Relaxed point defects in Ca2Hf7O16 (R-3)

Each is one defect in a periodic cell, named by the atoms that it adds and removes. Nearby atoms may have rearranged, and its site needn't be the most stable one. Unless it was free, the lattice is the bulk crystal's, which may come from another functional.

One interstitial Mg atom (Ca6Hf21MgO48, net moment 2 μB), relaxed in r2SCAN with the lattice free:
76
Lattice="-0.0061 -3.6547 8.7855 -0.006 -10.9857 -0.009 9.5356 1.8217 -17.58" pbc="T T T"
Ca 9.517 -1.85 -17.549
Mg 9.496 -9.151 -15.187
O 8.772 -7.629 -14.023
O 8.135 -3.755 -14.016
O 8.578 0.41 -14.036
O 7.134 -8.87 -12.374
O 7.343 -5.841 -12.439
O 7.77 -1.765 -12.388
Hf 8.266 -10.767 -11.869
Hf 8.32 -3.91 -11.868
Hf 8.722 -7.342 -11.808
O 9.519 -9.187 -11.426
O 6.337 -3.685 -11.4
O 9.514 -5.503 -11.217
O 6.355 -0.035 -11.042
O 8.703 -11.205 -9.901
O 5.391 -8.865 -9.86
O 8.177 -7.419 -9.87
O 5.562 -5.763 -9.908
O 8.531 -3.385 -9.888
Hf 9.524 -1.848 -9.026
Ca 6.312 -3.733 -8.905
Ca 9.509 -9.139 -8.838
Hf 6.352 -7.335 -8.809
Ca 6.362 -11.015 -8.725
O 7.211 -8.957 -7.749
O 4.575 -7.244 -7.722
O 7.334 -5.841 -7.721
O 7.873 -1.732 -7.592
O 6.305 -3.674 -6.588
O 6.334 -11.016 -6.223
Hf 4.343 -10.75 -5.786
Hf 7.532 -9.395 -5.814
Hf 3.963 -7.396 -5.787
Hf 7.497 -5.24 -5.794
Hf 4.395 -3.911 -5.756
Hf 6.921 -1.915 -5.698
O 5.408 -8.829 -5.252
O 5.532 -5.769 -5.222
O 4.86 -1.914 -5.217
O 4.587 -10.929 -3.593
O 3.966 -7.084 -3.619
O 4.103 -4.019 -3.555
Hf 2.432 -10.96 -3.053
Hf 5.107 -8.949 -3.059
Hf 2.004 -7.611 -3.027
Hf 5.554 -5.471 -3.036
Hf 1.99 -3.424 -2.965
Hf 5.176 -2.115 -2.998
O 3.19 -1.825 -2.546
O 3.176 -9.169 -2.257
O 1.814 -11.089 -1.092
O 2.16 -7.008 -1.099
O 4.939 -5.631 -1.097
O 2.303 -3.867 -1.032
Ca 3.234 -1.836 -0.082
Hf 3.168 -5.521 0
Ca 3.159 -9.178 0.07
O 3.922 -7.113 1.087
O 1.336 -5.421 1.056
O 4.164 -4.028 1.069
O 0.889 -9.584 1.189
O 0.723 -1.447 1.211
O 3.174 -12.848 2.206
O 0.009 -7.312 2.428
O 3.188 -9.175 2.563
O -0.003 -3.639 2.572
Hf 0.791 -5.473 2.999
Hf 1.287 -8.78 3.087
Hf 1.338 -2.19 3.093
O 1.676 -11.081 3.53
O 2.231 -6.963 3.599
O 2.374 -4.003 3.552
O 0.926 -13.204 5.194
O 1.394 -9.045 5.18
O 0.816 -5.26 5.193
